Relaxed point defects in BaCu2Se2 (Pnma)

Each is one defect in a periodic cell, named by the atoms that it adds and removes. Nearby atoms may have rearranged, and its site needn't be the most stable one. Unless it was free, the lattice is the bulk crystal's, which may come from another functional.

One Se vacancy (Ba12Cu24Se23, charge +2), loosely relaxed in r2SCAN:
59
Lattice="-9.5761 0 0 0 0 -10.7834 0 -12.5932 0" pbc="T T T"
Se -1.509 -11.541 -10.361
Cu -4.016 -11.525 -10.348
Cu -4.013 -7.356 -10.3
Se -1.493 -7.351 -10.333
Cu -4.026 -3.159 -10.298
Se -1.504 -3.133 -10.336
Cu -0.495 -9.45 -9.566
Cu -0.505 -5.232 -9.574
Cu -0.497 -1.043 -9.564
Se -4.591 -9.472 -8.969
Se -4.557 -5.255 -8.96
Se -4.589 -1.033 -8.974
Ba -7.271 -11.555 -8.897
Ba -7.256 -7.332 -8.909
Ba -7.263 -3.176 -8.906
Ba -2.56 -11.544 -7.362
Ba -2.395 -7.305 -7.304
Ba -2.388 -3.187 -7.306
Se -9.32 -9.479 -7.191
Se -9.347 -5.255 -7.205
Se -9.319 -1.016 -7.182
Cu -5.091 -9.089 -6.68
Cu -5.087 -1.42 -6.686
Cu -5.286 -5.235 -6.601
Cu -9.261 -11.536 -5.934
Cu -8.854 -7.362 -5.863
Cu -8.851 -3.152 -5.859
Se -6.36 -7.309 -5.809
Se -6.363 -3.185 -5.801
Se -3.402 -9.475 -4.965
Se -3.278 -5.245 -4.954
Se -3.399 -1.013 -4.969
Cu -0.815 -9.435 -4.904
Cu -0.742 -5.226 -4.912
Cu -0.816 -1.079 -4.91
Cu -4.283 -7.314 -4.179
Cu -4.282 -3.17 -4.183
Cu -4.008 -11.538 -4
Se -0.128 -11.544 -3.591
Se -0.239 -7.365 -3.59
Se -0.238 -3.125 -3.583
Ba -7.08 -9.438 -3.479
Ba -7.081 -1.07 -3.474
Ba -7.126 -5.244 -3.442
Ba -2.295 -9.407 -1.865
Ba -2.317 -5.234 -1.88
Ba -2.302 -1.08 -1.864
Se -5.015 -11.547 -1.82
Se -5.005 -7.342 -1.797
Se -5.006 -3.141 -1.806
Cu -9.069 -11.543 -1.172
Cu -9.065 -7.366 -1.213
Cu -9.067 -3.152 -1.209
Cu -5.543 -9.434 -0.486
Cu -5.538 -5.222 -0.464
Cu -5.559 -1.076 -0.476
Se -8.052 -9.458 -0.443
Se -8.087 -5.255 -0.436
Se -8.064 -1.048 -0.445

One Se vacancy (Ba12Cu24Se23, charge -2), loosely relaxed in r2SCAN:
59
Lattice="-9.5761 0 0 0 0 -10.7834 0 -12.5932 0" pbc="T T T"
Se -1.487 -7.339 -10.363
Se -1.496 -3.157 -10.379
Se -1.525 -11.541 -10.272
Cu -4.034 -7.371 -10.321
Cu -4.029 -3.15 -10.328
Cu -4.076 -11.54 -10.242
Cu -0.505 -5.235 -9.571
Cu -0.506 -1.063 -9.565
Cu -0.507 -9.443 -9.525
Se -4.55 -1.094 -8.962
Se -4.544 -9.411 -8.929
Ba -7.235 -7.379 -8.857
Se -4.558 -5.255 -8.923
Ba -7.228 -3.124 -8.863
Ba -7.229 -11.563 -8.702
Ba -2.437 -7.354 -7.297
Ba -2.433 -3.137 -7.308
Ba -2.543 -11.538 -7.172
Se -9.374 -9.445 -7.17
Se -9.334 -5.257 -7.21
Se -9.377 -1.074 -7.193
Cu -5.171 -9.469 -6.53
Cu -5.301 -5.227 -6.53
Cu -5.11 -0.96 -6.543
Cu -6.221 -11.544 -5.892
Cu -8.826 -7.374 -5.852
Cu -8.788 -3.15 -5.854
Se -6.291 -7.356 -5.801
Se -6.264 -3.099 -5.81
Cu -8.562 -11.511 -5.648
Se -3.203 -5.243 -4.971
Se -3.264 -9.379 -4.922
Cu -0.767 -9.441 -4.897
Cu -0.68 -5.233 -4.9
Se -3.219 -1.128 -4.928
Cu -0.725 -1.07 -4.907
Cu -4.19 -7.296 -4.174
Cu -4.186 -3.179 -4.177
Se -0.309 -11.542 -3.489
Ba -7.049 -9.505 -3.493
Se -0.152 -7.345 -3.532
Ba -7.069 -5.242 -3.455
Se -0.134 -3.15 -3.54
Ba -7.043 -0.975 -3.529
Ba -2.332 -9.467 -1.858
Ba -2.279 -5.242 -1.903
Ba -2.323 -1.024 -1.87
Se -4.942 -11.544 -1.772
Se -4.985 -7.331 -1.815
Se -4.988 -3.162 -1.829
Cu -9.07 -11.546 -1.174
Cu -8.984 -7.381 -1.174
Cu -8.974 -3.139 -1.196
Cu -5.499 -1.021 -0.468
Se -8.016 -9.481 -0.376
Cu -5.517 -9.531 -0.4
Se -8.015 -5.253 -0.386
Cu -5.493 -5.231 -0.443
Se -8.02 -1.03 -0.398

One Se vacancy (Ba12Cu24Se23, charge +1, atomic moments summing to 0.4 μB), relaxed in r2SCAN:
59
Lattice="-9.5761 0 0 0 0 -10.7834 0 -12.5932 0" pbc="T T T"
Se -1.529 -11.536 -10.355
Cu -4.05 -11.518 -10.328
Cu -4.024 -7.369 -10.309
Se -1.499 -7.351 -10.343
Cu -4.033 -3.148 -10.308
Se -1.506 -3.128 -10.345
Cu -0.493 -9.451 -9.573
Cu -0.507 -5.232 -9.577
Cu -0.497 -1.029 -9.572
Se -4.563 -5.255 -8.963
Se -4.584 -1.04 -8.962
Se -4.589 -9.461 -8.945
Ba -7.251 -7.346 -8.902
Ba -7.258 -3.162 -8.9
Ba -7.235 -11.55 -8.797
Ba -2.532 -11.539 -7.336
Ba -2.437 -7.329 -7.3
Ba -2.426 -3.168 -7.305
Se -9.339 -9.472 -7.192
Se -9.355 -5.256 -7.207
Se -9.336 -1.021 -7.185
Cu -5.167 -9.3 -6.593
Cu -5.293 -5.243 -6.597
Cu -5.122 -1.26 -6.613
Cu -9.141 -11.532 -5.895
Cu -8.844 -7.367 -5.862
Cu -8.846 -3.149 -5.86
Se -6.334 -7.342 -5.82
Se -6.34 -3.16 -5.812
Se -3.338 -9.454 -4.962
Se -3.273 -5.246 -4.957
Se -3.339 -1.031 -4.955
Cu -0.797 -9.435 -4.905
Cu -0.736 -5.225 -4.914
Cu -0.802 -1.075 -4.912
Cu -4.218 -11.532 -4.195
Cu -4.279 -7.327 -4.181
Cu -4.279 -3.164 -4.184
Se -0.169 -11.546 -3.57
Se -0.221 -7.359 -3.582
Se -0.223 -3.129 -3.575
Ba -7.084 -9.465 -3.513
Ba -7.113 -5.249 -3.464
Ba -7.084 -1.035 -3.52
Se -4.994 -11.544 -1.854
Ba -2.31 -9.425 -1.886
Ba -2.314 -5.236 -1.889
Ba -2.315 -1.057 -1.879
Se -5.006 -7.343 -1.806
Se -5.006 -3.14 -1.815
Cu -9.068 -11.539 -1.167
Cu -9.056 -7.374 -1.212
Cu -9.056 -3.141 -1.21
Cu -5.529 -9.448 -0.476
Cu -5.532 -5.221 -0.47
Cu -5.54 -1.062 -0.481
Se -8.038 -9.466 -0.428
Se -8.075 -5.253 -0.434
Se -8.049 -1.035 -0.433

One Se vacancy (Ba12Cu24Se23, charge -1, atomic moments summing to 0.5 μB), relaxed in r2SCAN:
59
Lattice="-9.5761 0 0 0 0 -10.7834 0 -12.5932 0" pbc="T T T"
Se -1.485 -7.351 -10.351
Se -1.493 -3.143 -10.36
Se -1.508 -11.544 -10.287
Cu -4.015 -7.366 -10.304
Cu -4.022 -3.148 -10.305
Cu -4.056 -11.521 -10.235
Cu -0.506 -5.234 -9.569
Cu -0.491 -9.447 -9.541
Cu -0.501 -1.063 -9.546
Se -4.55 -9.421 -8.907
Ba -7.239 -7.358 -8.853
Se -4.557 -5.255 -8.923
Ba -7.232 -3.147 -8.855
Se -4.55 -1.081 -8.93
Ba -7.229 -11.563 -8.805
Ba -2.432 -7.337 -7.272
Ba -2.429 -3.149 -7.28
Ba -2.512 -11.545 -7.196
Se -9.35 -9.47 -7.17
Se -9.34 -5.253 -7.201
Se -9.338 -1.032 -7.171
Cu -5.181 -9.427 -6.538
Cu -5.296 -5.232 -6.541
Cu -5.172 -1.04 -6.533
Cu -6.173 -11.546 -5.898
Cu -8.822 -7.377 -5.851
Se -6.304 -7.355 -5.8
Cu -8.801 -3.147 -5.846
Se -6.292 -3.126 -5.797
Cu -8.57 -11.513 -5.749
Se -3.226 -5.244 -4.951
Se -3.304 -9.416 -4.92
Cu -0.768 -9.443 -4.901
Cu -0.703 -5.234 -4.899
Se -3.27 -1.087 -4.927
Cu -0.748 -1.078 -4.908
Cu -4.19 -7.315 -4.172
Cu -4.19 -3.161 -4.173
Se -0.173 -7.358 -3.55
Se -0.231 -11.545 -3.547
Ba -7.026 -9.479 -3.47
Ba -7.072 -5.246 -3.452
Se -0.158 -3.144 -3.544
Ba -7.026 -0.999 -3.491
Ba -2.324 -9.465 -1.882
Ba -2.282 -5.24 -1.892
Ba -2.319 -1.028 -1.883
Se -4.976 -7.334 -1.796
Se -4.982 -3.154 -1.807
Se -4.942 -11.542 -1.742
Cu -9.065 -11.543 -1.201
Cu -8.993 -7.375 -1.198
Cu -8.979 -3.144 -1.198
Se -8.022 -9.469 -0.398
Cu -5.505 -9.49 -0.4
Se -8.03 -5.257 -0.389
Cu -5.503 -5.228 -0.437
Se -8.028 -1.037 -0.41
Cu -5.492 -1.031 -0.435

One Ba vacancy (Ba11Cu24Se24, charge -2), relaxed in r2SCAN:
59
Lattice="-9.5761 0 0 0 0 -10.7834 0 -12.5932 0" pbc="T T T"
Se -1.548 -11.53 -10.365
Se -1.493 -7.338 -10.371
Se -1.495 -3.136 -10.368
Cu -4.085 -11.54 -10.291
Cu -4.038 -7.375 -10.314
Cu -4.042 -3.146 -10.306
Cu -0.491 -9.475 -9.58
Cu -0.505 -5.231 -9.575
Cu -0.49 -0.976 -9.571
Se -4.532 -9.432 -8.951
Se -4.585 -5.258 -8.951
Se -4.526 -1.079 -8.959
Ba -7.252 -7.488 -8.886
Ba -7.264 -3.013 -8.88
Ba -2.483 -11.547 -7.307
Ba -2.469 -7.352 -7.324
Ba -2.475 -3.133 -7.32
Se -9.399 -9.443 -7.205
Se -9.357 -5.254 -7.219
Se -9.4 -1.054 -7.199
Cu -5.377 -9.45 -6.631
Cu -5.376 -5.228 -6.609
Cu -5.339 -1.079 -6.634
Cu -8.761 -11.533 -6.004
Se -6.3 -11.556 -5.914
Cu -8.848 -7.369 -5.868
Cu -8.857 -3.141 -5.876
Se -6.315 -7.341 -5.801
Se -6.33 -3.152 -5.797
Se -3.257 -9.441 -4.959
Se -3.262 -5.253 -4.975
Se -3.269 -1.058 -4.95
Cu -0.733 -9.445 -4.926
Cu -0.73 -5.223 -4.926
Cu -0.748 -1.074 -4.926
Cu -4.381 -11.531 -4.265
Cu -4.273 -7.357 -4.185
Cu -4.274 -3.156 -4.187
Se -0.188 -11.546 -3.606
Se -0.193 -7.326 -3.56
Se -0.193 -3.16 -3.554
Ba -7.098 -9.488 -3.483
Ba -7.089 -5.249 -3.45
Ba -7.104 -1.024 -3.482
Ba -2.304 -9.447 -1.896
Ba -2.311 -5.234 -1.889
Ba -2.306 -1.037 -1.889
Se -4.984 -11.544 -1.844
Se -4.994 -7.353 -1.814
Se -4.996 -3.12 -1.816
Cu -9.068 -11.543 -1.199
Cu -8.967 -7.385 -1.213
Cu -8.967 -3.131 -1.207
Cu -5.52 -5.219 -0.461
Cu -5.591 -9.555 -0.379
Se -8.06 -9.497 -0.42
Se -8.025 -5.253 -0.389
Se -8.068 -1.009 -0.421
Cu -5.599 -0.956 -0.383

One interstitial Se atom (Ba12Cu24Se25, charge -2), loosely relaxed in r2SCAN:
61
Lattice="-9.5761 0 0 0 0 -10.7834 0 -12.5932 0" pbc="T T T"
Se -1.582 -11.42 -10.564
Se -1.59 -3.254 -10.591
Cu -4.063 -11.547 -10.399
Cu -3.994 -7.356 -10.363
Se -1.467 -7.335 -10.377
Cu -4.061 -3.062 -10.418
Cu -2.403 -1.055 -9.741
Cu -0.515 -9.448 -9.581
Cu -0.515 -5.209 -9.583
Se -4.547 -9.391 -9
Se -4.539 -5.3 -9.02
Se -4.728 -1.042 -8.971
Ba -7.224 -7.336 -8.859
Ba -7.447 -11.639 -8.788
Ba -7.443 -3.047 -8.795
Se -0.676 -1.056 -8.154
Ba -2.627 -11.446 -7.35
Ba -2.639 -3.273 -7.353
Ba -2.374 -7.359 -7.346
Se -9.328 -9.456 -7.231
Se -9.346 -5.246 -7.234
Cu -5.228 -5.469 -6.693
Cu -5.202 -9.234 -6.647
Cu -5.388 -1.066 -6.577
Se -7.919 -1.059 -6.293
Cu -8.825 -7.36 -5.884
Se -5.994 -11.273 -5.803
Se -6.329 -7.345 -5.777
Se -6 -3.429 -5.809
Cu -8.702 -11.422 -5.733
Cu -8.687 -3.281 -5.729
Cu -0.769 -1.076 -5.698
Se -3.102 -9.376 -4.976
Se -3.108 -5.326 -4.976
Se -3.19 -1.058 -5.039
Cu -0.631 -9.358 -4.912
Cu -0.637 -5.314 -4.912
Cu -4.231 -7.359 -4.256
Cu -4.107 -11.507 -4.186
Cu -4.11 -3.219 -4.182
Se -0.106 -11.397 -3.526
Se -0.057 -7.337 -3.52
Se -0.111 -3.278 -3.529
Ba -6.916 -1.045 -3.463
Ba -7.032 -9.436 -3.445
Ba -7.035 -5.243 -3.439
Ba -2.071 -1.043 -2.14
Ba -2.278 -9.369 -1.964
Ba -2.278 -5.322 -1.971
Se -4.948 -11.507 -1.878
Se -4.981 -7.337 -1.852
Se -4.958 -3.178 -1.883
Cu -8.989 -11.537 -1.191
Cu -8.99 -3.145 -1.194
Cu -8.988 -7.353 -1.14
Cu -5.51 -9.448 -0.466
Cu -5.512 -5.21 -0.464
Se -7.996 -1.048 -0.494
Cu -5.523 -1.048 -0.503
Se -8.001 -9.448 -0.371
Se -8.007 -5.235 -0.373

One interstitial Se atom (Ba12Cu24Se25, charge -1, atomic moments summing to 0.8 μB), relaxed in r2SCAN:
61
Lattice="-9.5761 0 0 0 0 -10.7834 0 -12.5932 0" pbc="T T T"
Se -1.582 -3.241 -10.567
Se -1.578 -11.445 -10.548
Cu -4.06 -11.526 -10.418
Se -1.465 -7.34 -10.369
Cu -4.061 -3.14 -10.418
Cu -3.99 -7.364 -10.337
Cu -2.403 -1.061 -9.759
Cu -0.509 -9.45 -9.581
Cu -0.509 -5.219 -9.582
Se -4.574 -9.41 -9
Se -4.559 -5.294 -9.019
Se -4.707 -1.056 -8.951
Ba -7.222 -7.345 -8.88
Ba -7.409 -11.616 -8.836
Ba -7.41 -3.086 -8.83
Se -0.629 -1.064 -8.177
Ba -2.605 -11.407 -7.349
Ba -2.4 -7.343 -7.326
Ba -2.613 -3.296 -7.348
Se -9.323 -9.451 -7.228
Se -9.337 -5.244 -7.226
Cu -5.256 -5.399 -6.687
Cu -5.198 -9.266 -6.626
Cu -5.402 -1.051 -6.503
Se -8.053 -1.044 -6.35
Cu -8.789 -7.355 -5.878
Se -5.999 -11.337 -5.8
Se -6.295 -7.338 -5.796
Se -6.012 -3.346 -5.794
Cu -8.68 -11.353 -5.736
Cu -8.697 -3.328 -5.734
Cu -0.767 -1.073 -5.682
Se -3.142 -1.051 -5.065
Se -3.122 -9.378 -4.961
Se -3.134 -5.318 -4.967
Cu -0.64 -9.354 -4.911
Cu -0.652 -5.309 -4.907
Cu -4.104 -11.515 -4.184
Cu -4.218 -7.355 -4.198
Cu -4.1 -3.173 -4.184
Se -0.103 -11.412 -3.531
Se -0.07 -7.335 -3.537
Se -0.112 -3.258 -3.528
Ba -7.003 -1.042 -3.46
Ba -7.024 -9.423 -3.449
Ba -7.029 -5.267 -3.448
Ba -2.082 -1.037 -2.138
Ba -2.272 -9.365 -1.963
Ba -2.279 -5.326 -1.967
Se -4.95 -11.535 -1.886
Se -4.953 -3.154 -1.892
Se -4.974 -7.339 -1.827
Cu -8.988 -11.56 -1.196
Cu -8.985 -7.359 -1.162
Cu -8.989 -3.143 -1.196
Cu -5.511 -9.451 -0.478
Cu -5.518 -5.213 -0.476
Se -7.982 -1.055 -0.485
Cu -5.495 -1.06 -0.499
Se -8.013 -9.457 -0.385
Se -8.017 -5.243 -0.384

One interstitial Ba atom (Ba13Cu24Se24, charge +2), loosely relaxed in r2SCAN:
61
Lattice="-9.5761 0 0 0 0 -10.7834 0 -12.5932 0" pbc="T T T"
Se -1.824 -11.186 -10.516
Se -1.74 -3.631 -10.511
Cu -4.287 -11.526 -10.321
Cu -4.075 -7.385 -10.302
Se -1.556 -7.416 -10.348
Cu -4.156 -3.254 -10.316
Cu -0.585 -9.436 -9.463
Cu -0.506 -5.416 -9.493
Ba -0.944 -1.108 -9.379
Se -4.658 -9.471 -8.901
Se -4.631 -5.333 -8.937
Se -4.521 -1.09 -8.931
Ba -7.315 -7.387 -8.83
Ba -7.21 -3.268 -8.805
Ba -7.271 -11.535 -8.62
Ba -2.512 -7.381 -7.308
Ba -2.593 -11.458 -7.179
Se -9.411 -9.482 -7.157
Se -9.409 -5.3 -7.17
Ba -2.605 -3.35 -7.175
Se -9.151 -1.092 -6.76
Cu -5.385 -5.323 -6.593
Cu -5.38 -1.084 -6.588
Cu -5.377 -9.441 -6.534
Cu -8.881 -7.368 -5.837
Se -6.393 -7.373 -5.788
Cu -8.846 -3.342 -5.759
Se -6.305 -3.228 -5.788
Se -6.314 -11.549 -5.72
Cu -8.873 -11.439 -5.692
Se -3.339 -9.439 -4.973
Se -3.357 -5.343 -4.96
Se -3.346 -1.133 -4.987
Cu -0.821 -9.442 -4.906
Cu -0.823 -5.319 -4.904
Cu -0.906 -1.09 -4.786
Cu -4.297 -11.596 -4.296
Cu -4.442 -7.391 -4.183
Cu -4.37 -3.238 -4.16
Se -0.248 -7.382 -3.56
Ba -7.246 -1.138 -3.558
Se -0.343 -11.561 -3.491
Ba -7.214 -9.445 -3.464
Se -0.308 -3.228 -3.504
Ba -7.194 -5.283 -3.431
Ba -2.432 -9.323 -2.015
Ba -2.471 -5.435 -2.004
Ba -2.448 -1.169 -1.975
Se -4.905 -11.604 -1.948
Se -5.146 -7.406 -1.78
Se -5.123 -3.203 -1.81
Cu -9.171 -7.344 -1.19
Cu -9.371 -11.59 -1.104
Cu -9.23 -3.256 -1.129
Cu -6.937 -11.549 -0.898
Cu -5.614 -9.42 -0.377
Se -8.11 -5.297 -0.361
Cu -5.62 -5.31 -0.421
Cu -5.538 -1.163 -0.396
Se -8.061 -1.1 -0.411
Se -8.152 -9.504 -0.336

One interstitial Cu atom (Ba12Cu25Se24, charge +1), loosely relaxed in r2SCAN:
61
Lattice="-9.5761 0 0 0 0 -10.7834 0 -12.5932 0" pbc="T T T"
Cu -3.978 -11.475 -10.285
Se -1.454 -11.476 -10.33
Cu -4.162 -7.287 -10.306
Se -1.547 -7.283 -10.343
Cu -3.992 -3.068 -10.295
Se -1.451 -3.1 -10.333
Cu -0.496 -0.987 -9.554
Cu -0.566 -9.353 -9.511
Cu -0.554 -5.222 -9.498
Ba -7.245 -11.502 -8.854
Se -4.548 -9.377 -8.917
Se -4.552 -5.198 -8.919
Ba -7.246 -3.085 -8.856
Se -4.528 -0.988 -8.948
Ba -7.314 -7.299 -8.668
Ba -2.449 -11.485 -7.266
Ba -2.44 -7.293 -7.275
Ba -2.453 -3.086 -7.276
Se -9.352 -9.404 -7.163
Se -9.354 -5.179 -7.159
Se -9.349 -0.993 -7.186
Cu -5.285 -0.99 -6.592
Cu -5.285 -9.356 -6.545
Cu -5.29 -5.212 -6.549
Cu -8.772 -11.524 -5.831
Se -6.267 -11.49 -5.815
Cu -8.862 -7.289 -5.771
Se -6.28 -3.085 -5.809
Cu -8.793 -3.044 -5.827
Se -6.319 -7.286 -5.744
Se -3.233 -9.418 -4.953
Se -3.236 -5.165 -4.952
Cu -0.721 -9.406 -4.898
Cu -0.73 -5.152 -4.899
Se -3.253 -0.997 -4.918
Cu -0.732 -0.99 -4.905
Cu -4.237 -7.284 -4.37
Cu -4.275 -11.51 -4.178
Cu -4.279 -3.084 -4.182
Se -0.187 -11.493 -3.552
Ba -7.101 -9.43 -3.488
Se -0.231 -7.28 -3.532
Ba -7.111 -5.144 -3.488
Se -0.193 -3.072 -3.549
Ba -7.073 -1.001 -3.45
Se -4.795 -7.276 -1.954
Ba -2.281 -9.424 -1.894
Ba -2.291 -5.129 -1.895
Ba -2.314 -0.99 -1.864
Se -4.981 -11.472 -1.786
Se -4.991 -3.088 -1.789
Cu -9.07 -11.539 -1.206
Cu -9.222 -7.279 -1.161
Cu -9.069 -3.045 -1.203
Cu -6.811 -7.291 -0.893
Cu -5.51 -9.456 -0.373
Se -8.056 -9.378 -0.364
Se -8.057 -5.205 -0.365
Cu -5.52 -5.111 -0.37
Se -8.019 -0.993 -0.398
Cu -5.505 -0.978 -0.426

Se in place of one Ba atom (Ba11Cu24Se25, charge -2), loosely relaxed in r2SCAN:
60
Lattice="-9.5761 0 0 0 0 -10.7834 0 -12.5932 0" pbc="T T T"
Se -1.494 -7.389 -10.365
Cu -4.014 -7.414 -10.289
Se -1.447 -3.372 -10.333
Cu -3.951 -3.347 -10.297
Se -1.579 -11.425 -10.233
Cu -4.287 -11.617 -10.126
Cu -0.451 -9.44 -9.507
Cu -0.491 -5.397 -9.513
Cu -9.347 -0.084 -9.298
Ba -7.248 -2.984 -9.07
Se -4.127 -1.232 -9.029
Se -7.04 -12.265 -8.89
Se -4.521 -9.418 -8.901
Se -4.588 -5.327 -8.933
Ba -7.242 -7.516 -8.818
Ba -2.455 -7.393 -7.302
Ba -2.493 -11.626 -7.167
Se -9.301 -5.291 -7.188
Ba -2.422 -3.199 -7.216
Cu -5.685 -0.85 -7.19
Cu -8.367 -11.52 -7.078
Se -9.46 -9.395 -7.107
Se -9.545 -1.137 -6.924
Cu -5.285 -9.356 -6.581
Cu -5.362 -5.216 -6.608
Cu -8.685 -3.234 -5.89
Se -6.217 -3.042 -5.946
Se -6.157 -11.495 -5.834
Cu -8.819 -7.359 -5.8
Se -6.309 -7.308 -5.761
Se -3.285 -9.458 -4.893
Se -3.26 -5.311 -4.949
Cu -0.717 -5.291 -4.905
Cu -0.783 -9.449 -4.816
Se -3.252 -1.117 -4.703
Cu -0.827 -1.071 -4.63
Cu -4.275 -11.592 -4.191
Cu -4.288 -3.233 -4.162
Cu -4.29 -7.371 -4.143
Se -0.197 -11.515 -3.555
Se -0.155 -3.239 -3.567
Ba -7.14 -9.491 -3.473
Se -0.202 -7.346 -3.524
Ba -7.037 -1.046 -3.534
Ba -7.061 -5.217 -3.45
Ba -2.35 -5.307 -1.894
Se -4.914 -11.502 -1.816
Ba -2.294 -9.477 -1.84
Se -5.004 -7.407 -1.789
Se -4.995 -3.23 -1.788
Ba -2.311 -1.101 -1.603
Cu -9.151 -11.464 -1.205
Cu -8.999 -7.381 -1.21
Cu -9.176 -3.425 -1.22
Se -8.447 -1.151 -0.657
Cu -5.502 -5.308 -0.47
Cu -6.693 -12.058 -0.383
Se -8.075 -9.463 -0.394
Cu -5.599 -9.537 -0.372
Se -7.986 -5.355 -0.369

Se in place of one Ba atom (Ba11Cu24Se25, charge -4), loosely relaxed in r2SCAN:
60
Lattice="-9.5761 0 0 0 0 -10.7834 0 -12.5932 0" pbc="T T T"
Se -1.505 -7.405 -10.363
Se -1.671 -11.407 -10.27
Cu -4.042 -7.417 -10.28
Cu -3.964 -3.352 -10.282
Se -1.476 -3.389 -10.322
Cu -4.709 -11.695 -9.907
Cu -9.143 -12.097 -9.583
Cu -0.411 -9.489 -9.557
Cu -0.473 -5.4 -9.545
Ba -7.299 -2.797 -9.087
Se -4.127 -1.278 -8.956
Se -6.95 -12.205 -8.859
Se -4.475 -9.415 -8.871
Se -4.578 -5.345 -8.891
Ba -7.229 -7.508 -8.782
Ba -2.446 -7.395 -7.295
Ba -2.457 -11.674 -7.184
Se -9.319 -5.322 -7.21
Ba -2.39 -3.182 -7.198
Cu -8.399 -11.543 -7.07
Se -9.447 -9.404 -7.135
Cu -5.57 -0.966 -6.997
Se -9.517 -1.145 -6.92
Cu -5.288 -9.395 -6.586
Cu -5.389 -5.249 -6.599
Cu -8.744 -3.242 -5.873
Se -6.266 -3.116 -5.905
Se -6.134 -11.506 -5.774
Cu -8.848 -7.372 -5.789
Se -6.323 -7.342 -5.733
Se -3.268 -5.332 -4.971
Se -3.233 -9.466 -4.919
Cu -0.716 -5.31 -4.919
Cu -0.746 -9.439 -4.831
Se -3.238 -1.126 -4.712
Cu -0.799 -1.137 -4.672
Cu -4.289 -11.593 -4.155
Cu -4.274 -7.402 -4.17
Cu -4.276 -3.242 -4.164
Se -0.194 -11.51 -3.581
Se -0.182 -3.313 -3.568
Ba -7.025 -1.037 -3.603
Ba -7.101 -9.539 -3.471
Se -0.189 -7.345 -3.502
Ba -7.067 -5.229 -3.428
Ba -2.314 -9.47 -1.884
Ba -2.359 -5.312 -1.909
Se -4.887 -11.508 -1.779
Se -4.997 -7.397 -1.8
Se -4.961 -3.254 -1.79
Ba -2.267 -1.104 -1.618
Cu -9.176 -11.416 -1.244
Cu -8.989 -7.339 -1.197
Cu -9.191 -3.484 -1.215
Se -8.498 -1.186 -0.844
Cu -6.825 -12.012 -0.459
Se -8.035 -9.405 -0.409
Cu -5.465 -5.304 -0.418
Cu -5.565 -9.547 -0.312
Se -7.936 -5.344 -0.327

Se in place of one Ba atom (Ba11Cu24Se25, charge -1, atomic moments summing to 0.8 μB), loosely relaxed in r2SCAN:
60
Lattice="-9.5761 0 0 0 0 -10.7834 0 -12.5932 0" pbc="T T T"
Cu -3.992 -7.413 -10.273
Se -1.463 -7.409 -10.329
Se -1.445 -3.37 -10.312
Cu -3.955 -3.343 -10.288
Se -1.612 -11.443 -10.219
Cu -4.371 -11.607 -10.101
Cu -0.413 -9.504 -9.495
Cu -0.484 -5.39 -9.497
Cu -9.355 -0.079 -9.299
Ba -7.24 -3.013 -9.058
Se -4.149 -1.222 -9.05
Se -7.034 -12.317 -8.859
Se -4.542 -9.409 -8.913
Se -4.585 -5.326 -8.948
Ba -7.243 -7.499 -8.829
Ba -2.465 -7.39 -7.267
Ba -2.517 -11.634 -7.157
Se -9.301 -5.264 -7.176
Ba -2.428 -3.17 -7.22
Cu -5.663 -0.889 -7.173
Cu -8.364 -11.5 -7.065
Se -9.462 -9.391 -7.086
Se -9.539 -1.083 -6.94
Cu -5.278 -9.367 -6.599
Cu -5.321 -5.216 -6.61
Se -6.139 -11.505 -5.858
Cu -8.67 -3.177 -5.899
Se -6.2 -3.048 -5.941
Cu -8.787 -7.343 -5.81
Se -6.285 -7.31 -5.782
Se -3.286 -9.465 -4.887
Se -3.258 -5.318 -4.945
Cu -0.718 -5.296 -4.899
Cu -0.804 -9.458 -4.8
Se -3.238 -1.111 -4.707
Cu -0.809 -1.063 -4.632
Cu -4.28 -11.59 -4.2
Cu -4.278 -3.228 -4.166
Cu -4.294 -7.383 -4.144
Se -0.13 -3.217 -3.6
Se -0.194 -11.526 -3.549
Ba -7.132 -9.484 -3.497
Se -0.195 -7.356 -3.54
Ba -7.044 -5.238 -3.47
Ba -7.009 -1.036 -3.528
Ba -2.308 -9.468 -1.851
Ba -2.354 -5.344 -1.894
Se -4.918 -11.5 -1.822
Se -5.001 -7.406 -1.773
Se -4.964 -3.26 -1.798
Ba -2.333 -1.109 -1.611
Cu -9.187 -11.498 -1.198
Cu -9.028 -7.392 -1.209
Cu -9.2 -3.378 -1.225
Se -8.451 -1.137 -0.634
Cu -5.509 -5.308 -0.473
Cu -6.732 -12.006 -0.375
Se -8.088 -9.489 -0.403
Cu -5.599 -9.527 -0.398
Se -8.011 -5.343 -0.414
